Relaxed structures: Cr(110) on MgTiO3(10−14) (ilmenite structure)

The metal film is strained to fit the substrate, and the learned potential PET-MAD placed it. DFT then relaxed the substrate's upper half and the film's two nearest planes, with the rest of the film rigid.

The substrate's slab alone (8 Mg, 24 O and 8 Ti atoms), relaxed in r2SCAN+rVV10:
40
Lattice="2.8329 4.1725 0 -6.1454 4.1725 0 0 0 28.834" pbc="T T F"
O -0.934 2.451 5.5
O 1.459 4.124 6.15
O -3.63 3.217 6.184
Ti -2.428 1.843 6.477
Mg -5.585 3.898 6.618
Ti 0.164 3.041 6.797
O -0.916 4.713 7.119
Mg -2.908 4.89 7.056
O -4.874 5.633 7.176
O -1.518 2.239 8
O -2.752 6.767 8.139
O 0.715 3.429 8.873
O -3.309 4.28 8.94
Mg -1.298 3.95 9.203
Ti -4.438 6.082 9.178
Mg -1.51 1.04 9.638
Ti -1.737 7.272 9.631
O -5.668 4.873 9.895
O -0.72 5.748 9.95
O -3.394 6.539 10.678
O -1.357 2.782 10.857
O -4.03 3.571 11.582
O 0.917 4.447 11.637
Ti -3.014 2.047 11.901
Mg -3.24 8.279 11.894
Mg -3.453 5.368 12.328
Ti -0.312 3.238 12.355
O -1.441 5.039 12.592
O 0.679 1.716 12.659
O -2 2.551 13.394
O -3.232 7.079 13.531
O 0.124 3.684 14.353
O -3.837 4.604 14.411
Mg -1.844 4.427 14.474
Ti 1.229 2.103 14.734
Mg 0.832 5.42 14.913
Ti -2.324 7.474 15.053
O -1.123 6.099 15.347
O -0.066 1.021 15.382
O -3.818 6.865 16.03

The strained film alone (24 Cr atoms), relaxed in r2SCAN+rVV10:
24
Lattice="2.8329 4.1725 0 -6.1454 4.1725 0 0 0 28.834" pbc="T T F"
Cr -1.269 1.697 18.011
Cr -2.846 3.783 18.011
Cr 0.147 3.783 18.011
Cr -4.422 5.87 18.011
Cr -1.429 5.87 18.011
Cr -3.006 7.956 18.011
Cr 0.227 1.697 20.092
Cr -4.343 3.783 20.092
Cr -1.35 3.783 20.092
Cr 1.643 3.783 20.092
Cr -2.926 5.87 20.092
Cr 0.067 5.87 20.092
Cr -1.27 1.697 22.178
Cr -2.846 3.783 22.178
Cr 0.147 3.783 22.178
Cr -4.423 5.87 22.178
Cr -1.43 5.87 22.178
Cr -3.006 7.956 22.178
Cr 0.226 1.697 24.261
Cr -4.343 3.783 24.261
Cr -1.35 3.783 24.261
Cr 1.643 3.783 24.261
Cr -2.926 5.87 24.261
Cr 0.067 5.87 24.261
